Relaxed structures from a DFT study of an O vacancy near the interface of amorphous Al2O3 on amorphous InGaZnO4

They can include metastable forms and reference structures, such as a clean host or a free molecule. Learned potentials proposed many of the starting structures, and made any amorphous part.

A reaction's end (Al52Ga20HIn20O157Zn20, charge +1), relaxed in HSE06:
270
Lattice="11 0 0 0 11 0 0 0 25.6374" pbc="T T T"
O 7.515 9.504 0.224
O 0.254 9.886 0.196
Ga 8.269 3.706 0.32
In 2.499 3.897 0.479
O 5.644 7.209 0.635
Zn 6.995 0.324 0.745
Zn 3.522 0.582 0.691
Ga 5.75 5.321 0.972
In 9.367 9.054 0.97
O 8.94 5.269 1.117
In 10.916 6.114 1.147
In 3.538 7.49 1.072
O 1.371 7.698 1.115
O 5.902 3.257 1.163
O 3.856 5.302 1.353
Zn 10.946 2.86 1.61
O 0.358 0.928 1.687
O 3.011 2.195 1.678
O 9.019 2.608 1.656
O 3.321 9.905 1.721
Zn 1.426 9.624 1.797
O 0.891 4.457 2.119
O 8.783 10.518 2.425
O 6.13 0.582 2.519
O 9.558 7.556 2.475
Ga 5.946 2.399 2.745
O 6.293 5.521 2.807
Ga 10.333 0.252 3.023
Zn 8.423 5.791 2.966
O 4.118 7.587 3.092
Zn 4.304 4.787 3.241
Ga 2.87 2.063 3.494
O 0.383 9.705 3.492
Zn 8.943 2.859 3.56
In 4.117 9.779 3.625
O 0.856 6.656 3.683
O 4.538 2.898 3.861
Ga 10.611 7.981 3.934
Ga 0.868 4.795 4.022
In 7.33 10.697 4.045
O 7.102 2.942 4.09
O 9.768 4.559 4.131
O 1.46 2.954 4.23
In 5.965 7.116 4.196
Zn 2.641 7.07 4.256
O 5.945 9.201 4.335
O 2.961 0.464 4.471
O 10.002 1.357 4.457
O 2.985 5.184 4.563
O 7.897 6.59 4.946
O 2.856 8.796 5.137
Zn 1.488 10.171 5.078
O 8.637 9.893 5.431
Ga 6.057 2.618 5.633
Zn 0.295 2.631 5.7
O 10.509 8.009 5.742
O 6.686 0.88 5.761
In 8.796 4.797 5.977
O 0.787 4.858 6.041
O 5.046 6.724 6.062
In 9.622 0.431 6.383
In 2.799 4.162 6.389
O 4.389 2.562 6.533
In 8.522 8.036 6.471
Zn 3.129 0.996 6.615
O 0.595 10.68 6.689
O 6.988 3.938 6.769
Zn 0.339 6.573 6.765
In 3.964 8.29 6.838
O 9.729 2.745 6.92
O 1.707 2.428 7.09
O 4.286 10.407 7.147
Zn 5.645 5.357 7.273
O 9.384 6.184 7.451
In 6.461 10.818 7.546
O 1.701 7.747 7.626
O 7.041 8.774 7.737
Ga 0.771 9.369 7.965
O 8.45 0.477 8.096
O 3.992 4.586 8.093
In 8.075 2.599 8.421
Ga 4.425 2.728 8.55
O 6.117 1.93 8.641
In 0.322 2.943 8.691
O 10.135 9.125 8.809
O 4.327 8.339 8.926
O 3.411 1.161 9.023
Ga 3.96 10.301 9.044
O 5.96 6 9.191
Zn 9.475 5.617 9.318
O 2.076 9.768 9.293
Zn 2.449 7.708 9.442
O 0.033 1.065 9.486
O 9.436 3.732 9.54
H 6.82 5.755 9.555
In 6.378 8.292 9.684
O 5.755 10.414 9.695
O 1.634 3.873 9.985
In 9.408 10.96 9.979
Zn 1.76 0.534 10.065
O 8.187 7.109 10.244
Ga 4.511 5.258 10.3
O 10.977 6.569 10.312
Ga 9.861 8.015 10.291
O 4.478 3.409 10.368
Zn 6.166 1.224 10.535
O 8.11 1.504 10.559
O 3.117 6.49 10.695
Ga 2.827 3.007 11.19
O 9.724 9.443 11.434
In 1.088 5.273 11.598
O 2.163 1.4 11.702
In 9.135 2.782 11.815
O 5.375 5.94 11.876
O 3.366 9.341 11.859
Zn 7.537 6.308 12.033
Ga 4.212 7.533 11.963
O 5.885 8.502 11.967
O 5.254 1.212 12.212
O 10.901 3.637 12.278
O 2.824 4.32 12.442
O 8.112 4.544 12.392
Zn 4.943 10.345 12.453
O 10.106 1.049 12.835
Ga 0.931 1.246 13.061
Ga 9.785 8.97 13.225
O 8.282 7.777 13.261
Ga 2.273 9.086 13.346
Zn 4.325 4.938 13.417
O 0.534 8.255 13.428
O 3.282 7.319 13.505
O 0.535 5.603 13.636
Ga 5.914 2.053 13.671
O 7.773 2.193 13.744
Ga 6.668 8.462 13.794
O 1.542 10.736 13.913
O 5.855 3.864 13.967
Al 0.043 3.977 14.077
Al 7.736 4.071 14.055
O 6.216 10.204 14.085
O 1.023 2.525 14.329
Al 0.623 6.963 14.666
O 9.495 9.935 14.726
In 9.283 1.061 14.826
O 9.418 3.792 14.85
O 7.461 5.583 15.038
O 3.124 9.219 15.097
O 5.731 7.605 15.23
O 4.127 5.69 15.349
Al 3.645 7.496 15.329
O 5.296 1.468 15.354
O 1.973 6.762 15.729
O 10.205 7.237 15.655
Al 1.967 10.435 15.65
Al 6.152 10.947 15.685
O 3.067 3.406 15.844
Al 5.824 5.686 15.831
Al 1.406 2.52 16.084
O 0.658 4.264 16.079
Al 2.445 5.047 16.095
Al 8.632 6.494 16.062
O 7.783 0.35 16.226
Al 9.85 8.963 16.205
O 2.25 0.997 16.314
Al 4.587 2.762 16.417
O 8.178 8.232 16.393
O 0.521 9.64 16.376
O 10.529 1.874 16.464
Al 9.813 3.571 16.671
O 5.752 4.089 16.757
O 5.527 9.749 16.802
Al 6.502 8.21 16.939
O 8.918 5.14 17.198
O 8.075 2.812 17.261
O 3.945 7.662 17.299
O 6.633 6.377 17.369
Al 7.273 4.324 17.622
O 2.75 10.173 17.71
Al 7.88 1.16 17.789
O 4.297 1.935 17.933
O 2.504 5.215 17.862
Al 4.198 9.302 17.862
Al 2.639 1.059 18.146
O 1.534 2.577 18.061
Al 1.022 9.587 18.078
Al 2.723 6.876 18.345
O 10.319 3.512 18.497
O 10.153 9.088 18.462
Al 10.882 1.786 18.634
Al 1.14 4.302 18.639
O 1.364 7.953 18.582
O 6.474 0.534 18.66
O 9.319 0.804 18.741
O 6.707 8.484 18.721
O 0.86 0.196 18.827
O 0.106 5.747 18.885
Al 7.186 6.774 19.148
Al 9.444 5.049 19.199
O 7.445 4.745 19.331
O 8.927 6.836 19.315
Al 10.679 7.433 19.255
Al 5.108 1.51 19.479
O 4.542 9.348 19.646
Al 9.474 10.287 19.623
Al 6.37 9.963 19.797
O 3.334 0.893 19.892
O 3.452 6.736 19.952
O 1.867 4.242 20.343
O 0.443 1.908 20.443
O 5.936 6.387 20.36
O 5.963 2.805 20.468
O 7.993 10.157 20.494
Al 0.966 0.195 20.708
Al 4.836 7.767 20.743
Al 6.137 4.623 20.787
O 2.064 9.762 20.849
O 5.562 0.353 20.887
O 9.751 4.709 20.926
O 0.083 7.483 20.984
Al 3.752 10.478 20.953
Al 2.937 5.472 21.062
O 10.444 10.342 21.052
Al 1.284 3 21.469
O 6.191 8.785 21.461
O 4.358 4.572 21.663
Al 1.648 8.167 21.749
Al 6.575 1.665 21.823
Al 0.034 5.784 21.785
O 3.596 8.24 22.005
O 1.798 6.283 22.138
Al 7.579 9.629 22.128
O 8.239 2.353 22.241
O 7.176 4.862 22.289
Al 8.86 4.203 22.38
O 0.98 0.455 22.527
O 2.663 2.46 22.518
O 0.406 3.976 22.617
Al 10.597 10.225 22.846
O 3.861 10.945 22.766
Al 4.121 3.362 22.935
O 6.985 0.114 23.009
O 9.048 9.08 22.979
O 9.756 5.936 23.063
O 5.574 2.366 23.15
Al 2.449 0.846 23.299
O 0.753 8.839 23.257
O 5.022 6.47 23.618
Al 4.131 7.933 23.629
Al 6.574 5.785 23.675
Al 9.262 7.459 23.733
Al 8.689 1.725 23.846
Al 5.345 10.864 23.756
O 9.979 0.528 24.163
O 9.299 3.538 24.201
O 7.564 7.19 24.192
O 5.331 9.151 24.238
Al 0.077 3.933 24.309
O 4.041 3.47 24.71
O 2.825 8.054 24.783
O 2.135 0.529 24.963
Al 5.692 2.623 25.04
Al 1.024 8.372 24.987
O 6.694 4.636 25.055
O 7.5 1.97 25.165
O 0.983 5.141 25.187
O 10.253 7.633 25.201
Al 6.519 8.246 25.18
O 5.2 0.804 25.282
O 0.565 2.569 25.32
Al 0.417 0.727 25.462
